Relaxed crystal structures

TiRhGa (F-43m), relaxed in r2SCAN:
{"group": "F-43m", "cell": {"a": 5.921}, "sites": [["Ti", "4a", 0, 0, 0], ["Rh", "4c", 0.25, 0.25, 0.25], ["Ga", "4b", 0.5, 0.5, 0.5]]}

TiReTc (P4/mmm), relaxed in r2SCAN:
{"group": "P4/mmm", "cell": {"a": 3.08, "c": 9.347}, "sites": [["Re", "1a", 0, 0, 0], ["Tc", "2h", 0.5, 0.5, 0.1633], ["Ti", "2g", 0, 0, 0.3364], ["Re", "1d", 0.5, 0.5, 0.5]]}

TiReTc (P-3m1), relaxed in r2SCAN:
{"group": "P-3m1", "cell": {"a": 4.381, "c": 5.313}, "sites": [["Re", "1a", 0, 0, 0], ["Re", "1b", 0, 0, 0.5], ["Tc", "2d", "1/3", "2/3", 0.1613], ["Ti", "2d", "1/3", "2/3", 0.6638]]}

TiReMn (P-3m1), relaxed in r2SCAN:
{"group": "P-3m1", "cell": {"a": 4.239, "c": 5.223}, "sites": [["Re", "1a", 0, 0, 0], ["Re", "1b", 0, 0, 0.5], ["Mn", "2d", "1/3", "2/3", 0.1559], ["Ti", "2d", "1/3", "2/3", 0.6727]]}

TiReTc (P-3m1), relaxed in PBEsol:
{"group": "P-3m1", "cell": {"a": 4.353, "c": 5.289}, "sites": [["Re", "1a", 0, 0, 0], ["Re", "1b", 0, 0, 0.5], ["Tc", "2d", "1/3", "2/3", 0.162], ["Ti", "2d", "1/3", "2/3", 0.6642]]}

TiMoRe (P-3m1), relaxed in PBEsol:
{"group": "P-3m1", "cell": {"a": 4.382, "c": 5.372}, "sites": [["Re", "1a", 0, 0, 0], ["Re", "1b", 0, 0, 0.5], ["Mo", "2d", "1/3", "2/3", 0.1636], ["Ti", "2d", "1/3", "2/3", 0.6644]]}

TiMoRe (P-3m1), relaxed in r2SCAN:
{"group": "P-3m1", "cell": {"a": 4.424, "c": 5.375}, "sites": [["Mo", "1a", 0, 0, 0], ["Mo", "1b", 0, 0, 0.5], ["Re", "2d", "1/3", "2/3", 0.162], ["Ti", "2d", "1/3", "2/3", 0.6624]]}

TiReTc (Cmcm), relaxed in PBEsol:
{"group": "Cmcm", "cell": {"a": 3.056, "b": 13.161, "c": 4.336}, "sites": [["Ti", "4c", 0, 0.0816, 0.25], ["Tc", "4c", 0, 0.4143, 0.25], ["Re", "4c", 0, 0.7514, 0.25]]}

TiReTc (P3m1), relaxed in r2SCAN:
{"group": "P3m1", "cell": {"a": 4.372, "c": 10.677}, "sites": [["Re", "1a", 0, 0, 0], ["Tc", "1b", "1/3", "2/3", 0.0798], ["Ti", "1c", "2/3", "1/3", 0.1677], ["Re", "1a", 0, 0, 0.2484], ["Ti", "1b", "1/3", "2/3", 0.3305], ["Re", "1c", "2/3", "1/3", 0.4183], ["Tc", "1a", 0, 0, 0.4991], ["Re", "1b", "1/3", "2/3", 0.5804], ["Ti", "1c", "2/3", "1/3", 0.6688], ["Tc", "1a", 0, 0, 0.751], ["Ti", "1b", "1/3", "2/3", 0.8308], ["Tc", "1c", "2/3", "1/3", 0.9197]]}
